Relaxed structures from a DFT study of cyclo[CH(SiH)CHCHCHCH] adsorbed on Co/Si-terminated CoSi2(110)

They can include metastable forms and reference structures, such as a clean host or a free molecule. Learned potentials proposed many of the starting structures, and made any amorphous part.

A slab (C5Co30H6Si61), relaxed in rev-vdW-DF2 with the first 54 atoms held:
102
Lattice="11.3475 0 0 -3.7825 10.6985 0 0 0 25" pbc="T T F"
Co 0 0 6
Si 6.935 0.446 6
Si 9.456 1.337 6
Co 5.043 1.783 6
Si 0.63 2.229 6
Si 3.152 3.12 6
Co -1.261 3.566 6
Si 5.674 4.012 6
Si 8.195 4.904 6
Co 3.783 5.349 6
Si -0.63 5.795 6
Si 1.891 6.687 6
Co -2.522 7.132 6
Si 4.413 7.578 6
Si 6.935 8.47 6
Co 2.522 8.915 6
Si -1.891 9.361 6
Si 0.63 10.253 6
Si 1.261 0.446 7.891
Co 8.195 0.892 7.891
Si 3.783 1.337 7.891
Si 6.304 2.229 7.891
Co 1.891 2.675 7.891
Si 8.826 3.12 7.891
Si 0 4.012 7.891
Co 6.935 4.458 7.891
Si 2.522 4.904 7.891
Si 5.043 5.795 7.891
Co 0.63 6.241 7.891
Si 7.565 6.687 7.891
Si -1.261 7.578 7.891
Co 5.674 8.024 7.891
Si 1.261 8.47 7.891
Si 3.782 9.361 7.891
Co -0.63 9.807 7.891
Si 6.304 10.253 7.891
Co 0 0 9.783
Si 6.935 0.446 9.783
Si 9.456 1.337 9.783
Co 5.043 1.783 9.783
Si 0.63 2.229 9.783
Si 3.152 3.12 9.783
Co -1.261 3.566 9.783
Si 5.674 4.012 9.783
Si 8.195 4.904 9.783
Co 3.783 5.349 9.783
Si -0.63 5.795 9.783
Si 1.891 6.687 9.783
Co -2.522 7.132 9.783
Si 4.413 7.578 9.783
Si 6.935 8.47 9.783
Co 2.522 8.915 9.783
Si -1.891 9.361 9.783
Si 0.63 10.253 9.783
Co 1.873 2.689 11.598
Co 6.951 4.462 11.626
Co 0.645 6.239 11.609
Co -0.64 9.805 11.634
Si 1.266 0.457 11.663
Si 3.756 1.357 11.653
Si 6.298 2.251 11.685
Si 8.831 3.122 11.671
Si -0.016 4.028 11.686
Si 2.525 4.892 11.659
Si 5.05 5.781 11.677
Si 7.565 6.696 11.678
Si -1.245 7.573 11.674
Si 1.238 8.464 11.673
Si 6.318 10.248 11.688
Co 8.169 0.858 11.754
Co 5.633 8.037 11.773
Si 3.685 9.33 11.836
Si 9.53 1.411 13.481
Co 4.993 1.83 13.503
Si 0.682 2.295 13.528
Si 3.093 3.105 13.529
Si 5.704 4.035 13.541
Si 8.206 4.915 13.506
Co 3.775 5.296 13.506
Si 1.881 6.584 13.514
Co -2.457 7.125 13.514
Si 0.545 10.354 13.504
Co 0 0.118 13.554
Si 6.864 0.454 13.616
Co -1.261 3.592 13.556
Si -0.572 5.815 13.557
Si 4.344 7.528 13.628
Si 7.018 8.406 13.584
Si -1.919 9.399 13.556
Co 2.245 8.852 13.703
Si 6.483 9.905 15.301
C 4.185 8.2 15.492
C 3.477 10.566 15.465
C 2.692 8.297 15.674
C 2.291 9.643 15.66
C 4.669 9.637 15.809
H 7.242 0.762 16.108
H 4.675 7.449 16.134
H 2.088 7.498 16.107
H 1.341 9.989 16.071
H 7.279 9.777 16.568
H 4.724 9.677 16.916

A slab (C5Co30H6Si61), relaxed in rev-vdW-DF2 with the first 54 atoms held:
102
Lattice="11.3475 0 0 -3.7825 10.6985 0 0 0 25" pbc="T T F"
Co 0 0 6
Si 6.935 0.446 6
Si 9.456 1.337 6
Co 5.043 1.783 6
Si 0.63 2.229 6
Si 3.152 3.12 6
Co -1.261 3.566 6
Si 5.674 4.012 6
Si 8.195 4.904 6
Co 3.783 5.349 6
Si -0.63 5.795 6
Si 1.891 6.687 6
Co -2.522 7.132 6
Si 4.413 7.578 6
Si 6.935 8.47 6
Co 2.522 8.915 6
Si -1.891 9.361 6
Si 0.63 10.253 6
Si 1.261 0.446 7.891
Co 8.195 0.892 7.891
Si 3.783 1.337 7.891
Si 6.304 2.229 7.891
Co 1.891 2.675 7.891
Si 8.826 3.12 7.891
Si 0 4.012 7.891
Co 6.935 4.458 7.891
Si 2.522 4.904 7.891
Si 5.043 5.795 7.891
Co 0.63 6.241 7.891
Si 7.565 6.687 7.891
Si -1.261 7.578 7.891
Co 5.674 8.024 7.891
Si 1.261 8.47 7.891
Si 3.782 9.361 7.891
Co -0.63 9.807 7.891
Si 6.304 10.253 7.891
Co 0 0 9.783
Si 6.935 0.446 9.783
Si 9.456 1.337 9.783
Co 5.043 1.783 9.783
Si 0.63 2.229 9.783
Si 3.152 3.12 9.783
Co -1.261 3.566 9.783
Si 5.674 4.012 9.783
Si 8.195 4.904 9.783
Co 3.783 5.349 9.783
Si -0.63 5.795 9.783
Si 1.891 6.687 9.783
Co -2.522 7.132 9.783
Si 4.413 7.578 9.783
Si 6.935 8.47 9.783
Co 2.522 8.915 9.783
Si -1.891 9.361 9.783
Si 0.63 10.253 9.783
Co 8.18 0.893 11.61
Co 1.875 2.669 11.624
Co 6.954 4.444 11.598
Co 5.684 8.026 11.637
Si 1.262 0.436 11.678
Si 3.777 1.352 11.678
Si 6.301 2.24 11.66
Si 8.843 3.104 11.686
Si -0.004 4.01 11.67
Si 2.528 4.88 11.686
Si 5.07 5.774 11.653
Si 7.561 6.676 11.663
Si -1.274 7.585 11.688
Si 3.807 9.367 11.67
Si 6.289 10.259 11.675
Co 0.657 6.274 11.755
Si 1.359 8.501 11.835
Co -0.588 9.795 11.774
Co 11.284 0.01 13.515
Si 6.944 0.551 13.517
Co 5.05 1.839 13.509
Si 0.626 2.22 13.509
Si 3.113 3.093 13.544
Si 5.74 4.028 13.531
Si 8.146 4.838 13.528
Co 3.836 5.294 13.503
Si -0.707 5.719 13.477
Si 4.496 7.469 13.502
Si 9.397 1.315 13.557
Co 10.088 3.538 13.556
Si 1.967 6.679 13.612
Co 8.828 7.015 13.554
Si 6.967 8.435 13.554
Si -1.972 9.427 13.586
Si 0.705 10.302 13.631
Co 2.803 8.976 13.699
Si -1.437 7.926 15.301
C 1.568 7.257 15.461
C 0.868 9.626 15.494
C 2.757 8.176 15.656
C 2.361 9.524 15.674
C 0.378 8.189 15.807
H 1.582 6.362 16.104
H 3.706 7.827 16.066
H 2.968 10.319 16.108
H 0.382 10.376 16.139
H -2.231 8.06 16.568
H 0.323 8.147 16.914

A slab (C5Co30H6Si61), relaxed in rev-vdW-DF2 with the first 54 atoms held:
102
Lattice="11.3475 0 0 -3.7825 10.6985 0 0 0 25" pbc="T T F"
Co 0 0 6
Si 6.935 0.446 6
Si 9.456 1.337 6
Co 5.043 1.783 6
Si 0.63 2.229 6
Si 3.152 3.12 6
Co -1.261 3.566 6
Si 5.674 4.012 6
Si 8.195 4.904 6
Co 3.783 5.349 6
Si -0.63 5.795 6
Si 1.891 6.687 6
Co -2.522 7.132 6
Si 4.413 7.578 6
Si 6.935 8.47 6
Co 2.522 8.915 6
Si -1.891 9.361 6
Si 0.63 10.253 6
Si 1.261 0.446 7.891
Co 8.195 0.892 7.891
Si 3.783 1.337 7.891
Si 6.304 2.229 7.891
Co 1.891 2.675 7.891
Si 8.826 3.12 7.891
Si 0 4.012 7.891
Co 6.935 4.458 7.891
Si 2.522 4.904 7.891
Si 5.043 5.795 7.891
Co 0.63 6.241 7.891
Si 7.565 6.687 7.891
Si -1.261 7.578 7.891
Co 5.674 8.024 7.891
Si 1.261 8.47 7.891
Si 3.782 9.361 7.891
Co -0.63 9.807 7.891
Si 6.304 10.253 7.891
Co 0 0 9.783
Si 6.935 0.446 9.783
Si 9.456 1.337 9.783
Co 5.043 1.783 9.783
Si 0.63 2.229 9.783
Si 3.152 3.12 9.783
Co -1.261 3.566 9.783
Si 5.674 4.012 9.783
Si 8.195 4.904 9.783
Co 3.783 5.349 9.783
Si -0.63 5.795 9.783
Si 1.891 6.687 9.783
Co -2.522 7.132 9.783
Si 4.413 7.578 9.783
Si 6.935 8.47 9.783
Co 2.522 8.915 9.783
Si -1.891 9.361 9.783
Si 0.63 10.253 9.783
Si 3.746 1.325 11.619
Co 0.59 6.24 11.612
Co 5.664 8.024 11.585
Co -0.603 9.81 11.601
Si 1.281 0.421 11.684
Co 8.185 0.876 11.686
Si 6.321 2.234 11.714
Co 1.885 2.672 11.663
Si 8.825 3.113 11.705
Si 0.003 4.02 11.662
Si 2.478 4.923 11.659
Si 5.028 5.798 11.728
Si 7.558 6.721 11.706
Si -1.253 7.612 11.659
Si 1.272 8.453 11.685
Si 3.774 9.33 11.688
Si 6.321 10.239 11.69
Co 6.946 4.477 11.777
Si 9.563 1.299 13.51
Co 4.954 1.77 13.477
Si 0.632 2.132 13.536
Si 3.19 3.208 13.526
Co -1.182 3.558 13.499
Si 8.321 5.068 13.542
Co 3.61 5.494 13.526
Co -2.515 7.428 13.503
Si 7.013 0.348 13.613
Si 5.567 4.021 13.624
Si -0.691 5.894 13.58
Si 1.63 6.647 13.638
Si 4.534 7.617 13.581
Si 6.771 8.436 13.571
Co 2.543 8.774 13.555
Si 0.696 10.208 13.559
Co -3.677 10.554 13.566
Si -1.607 9.514 13.669
Si 5.912 1.459 15.435
C 6.266 4.356 15.433
C 7.665 5.019 15.369
H 7.655 6.066 15.724
H 5.534 5.036 15.894
C 8.55 4.14 16.196
C 6.444 3.081 16.312
H 9.608 4.354 16.361
H 5.673 0.398 16.47
C 7.887 3.087 16.706
H 5.78 3.102 17.199
H 8.333 2.309 17.328

A slab (C5Co30H6Si61), relaxed in rev-vdW-DF2 with the first 54 atoms held:
102
Lattice="11.3475 0 0 -3.7825 10.6985 0 0 0 25" pbc="T T F"
Co 0 0 6
Si 6.935 0.446 6
Si 9.456 1.337 6
Co 5.043 1.783 6
Si 0.63 2.229 6
Si 3.152 3.12 6
Co -1.261 3.566 6
Si 5.674 4.012 6
Si 8.195 4.904 6
Co 3.783 5.349 6
Si -0.63 5.795 6
Si 1.891 6.687 6
Co -2.522 7.132 6
Si 4.413 7.578 6
Si 6.935 8.47 6
Co 2.522 8.915 6
Si -1.891 9.361 6
Si 0.63 10.253 6
Si 1.261 0.446 7.891
Co 8.195 0.892 7.891
Si 3.783 1.337 7.891
Si 6.304 2.229 7.891
Co 1.891 2.675 7.891
Si 8.826 3.12 7.891
Si 0 4.012 7.891
Co 6.935 4.458 7.891
Si 2.522 4.904 7.891
Si 5.043 5.795 7.891
Co 0.63 6.241 7.891
Si 7.565 6.687 7.891
Si -1.261 7.578 7.891
Co 5.674 8.024 7.891
Si 1.261 8.47 7.891
Si 3.782 9.361 7.891
Co -0.63 9.807 7.891
Si 6.304 10.253 7.891
Co 0 0 9.783
Si 6.935 0.446 9.783
Si 9.456 1.337 9.783
Co 5.043 1.783 9.783
Si 0.63 2.229 9.783
Si 3.152 3.12 9.783
Co -1.261 3.566 9.783
Si 5.674 4.012 9.783
Si 8.195 4.904 9.783
Co 3.783 5.349 9.783
Si -0.63 5.795 9.783
Si 1.891 6.687 9.783
Co -2.522 7.132 9.783
Si 4.413 7.578 9.783
Si 6.935 8.47 9.783
Co 2.522 8.915 9.783
Si -1.891 9.361 9.783
Si 0.63 10.253 9.783
Co 8.24 0.866 11.646
Si 8.779 3.11 11.62
Co 6.904 4.459 11.608
Co 5.671 8.042 11.62
Co -0.653 9.838 11.616
Si 3.803 1.342 11.698
Si 6.316 2.214 11.7
Si -0.012 4.045 11.662
Si 2.528 4.907 11.69
Si 5.028 5.819 11.699
Co 0.64 6.268 11.675
Si 7.553 6.696 11.661
Si -1.277 7.583 11.652
Si 1.265 8.505 11.697
Si 3.77 9.352 11.692
Si 1.203 0.444 11.803
Co 1.851 2.658 11.785
Si 6.37 10.229 11.753
Si 9.435 1.253 13.525
Si 3.282 3.165 13.459
Co 9.94 3.651 13.478
Si -0.718 5.795 13.486
Si 1.94 6.709 13.499
Co 8.781 7.155 13.528
Si -1.827 9.294 13.466
Si 0.609 10.228 13.535
Si 6.995 0.463 13.552
Co 5.084 1.766 13.575
Si 0.489 2.352 13.615
Si 5.736 4.035 13.572
Si 8.083 4.96 13.573
Co 3.799 5.373 13.565
Si 4.468 7.625 13.589
Si 6.842 8.39 13.579
Co 2.529 8.943 13.576
Co 7.591 10.614 13.884
H 2.481 0.47 15.398
Si 9.323 2.752 15.386
C 1.403 0.624 15.463
C 0.802 1.999 15.53
C 10.554 0.278 15.944
C -3.314 10.337 15.873
H 1.419 2.766 16.022
H -3.09 9.298 16.11
C -0.586 1.763 16.186
H 5.855 10.462 16.236
H 8.158 2.847 16.324
H -0.524 1.948 17.277

A slab (C5Co30H6Si61), relaxed in rev-vdW-DF2 with the first 54 atoms held:
102
Lattice="11.3475 0 0 -3.7825 10.6985 0 0 0 25" pbc="T T F"
Co 0 0 6
Si 6.935 0.446 6
Si 9.456 1.337 6
Co 5.043 1.783 6
Si 0.63 2.229 6
Si 3.152 3.12 6
Co -1.261 3.566 6
Si 5.674 4.012 6
Si 8.195 4.904 6
Co 3.783 5.349 6
Si -0.63 5.795 6
Si 1.891 6.687 6
Co -2.522 7.132 6
Si 4.413 7.578 6
Si 6.935 8.47 6
Co 2.522 8.915 6
Si -1.891 9.361 6
Si 0.63 10.253 6
Si 1.261 0.446 7.891
Co 8.195 0.892 7.891
Si 3.783 1.337 7.891
Si 6.304 2.229 7.891
Co 1.891 2.675 7.891
Si 8.826 3.12 7.891
Si 0 4.012 7.891
Co 6.935 4.458 7.891
Si 2.522 4.904 7.891
Si 5.043 5.795 7.891
Co 0.63 6.241 7.891
Si 7.565 6.687 7.891
Si -1.261 7.578 7.891
Co 5.674 8.024 7.891
Si 1.261 8.47 7.891
Si 3.782 9.361 7.891
Co -0.63 9.807 7.891
Si 6.304 10.253 7.891
Co 0 0 9.783
Si 6.935 0.446 9.783
Si 9.456 1.337 9.783
Co 5.043 1.783 9.783
Si 0.63 2.229 9.783
Si 3.152 3.12 9.783
Co -1.261 3.566 9.783
Si 5.674 4.012 9.783
Si 8.195 4.904 9.783
Co 3.783 5.349 9.783
Si -0.63 5.795 9.783
Si 1.891 6.687 9.783
Co -2.522 7.132 9.783
Si 4.413 7.578 9.783
Si 6.935 8.47 9.783
Co 2.522 8.915 9.783
Si -1.891 9.361 9.783
Si 0.63 10.253 9.783
Si 0.042 4.032 11.628
Co 0.64 6.255 11.614
Co 5.665 8.044 11.61
Co -0.62 9.811 11.609
Si 1.243 0.386 11.726
Si 3.793 1.333 11.684
Si 6.297 2.246 11.685
Co 1.869 2.632 11.661
Si 8.811 3.161 11.665
Co 6.914 4.488 11.666
Si 2.519 4.893 11.697
Si 5.003 5.811 11.707
Si 7.576 6.714 11.664
Si -1.266 7.594 11.676
Si 1.272 8.482 11.703
Si 3.778 9.357 11.688
Co 8.241 0.912 11.776
Si 6.341 10.26 11.782
Si 6.81 0.407 13.444
Si 0.692 2.146 13.535
Si 3.126 3.123 13.531
Co -1.21 3.754 13.474
Si 5.639 4.012 13.506
Si 8.247 4.979 13.495
Si 6.851 8.332 13.512
Si 9.526 1.501 13.596
Co 5.019 1.793 13.562
Co 3.741 5.35 13.58
Si -0.592 5.936 13.602
Si 1.812 6.665 13.567
Co -2.525 7.222 13.558
Si 4.439 7.571 13.552
Co 2.526 8.895 13.564
Si -1.742 9.398 13.576
Si 0.579 10.228 13.586
Co 7.572 10.539 13.79
Si -0.138 3.364 15.371
H 5.54 9.485 15.408
C 6.219 10.341 15.382
C 9.413 1.032 15.495
H 8.392 1.08 15.902
C 7.489 10.332 16.075
C 10.442 1.84 16.324
H 0.719 4.138 16.328
H -3.247 9.449 16.254
C 0.177 0.88 16.612
H 1.075 1.138 17.177
H 10 2.27 17.241
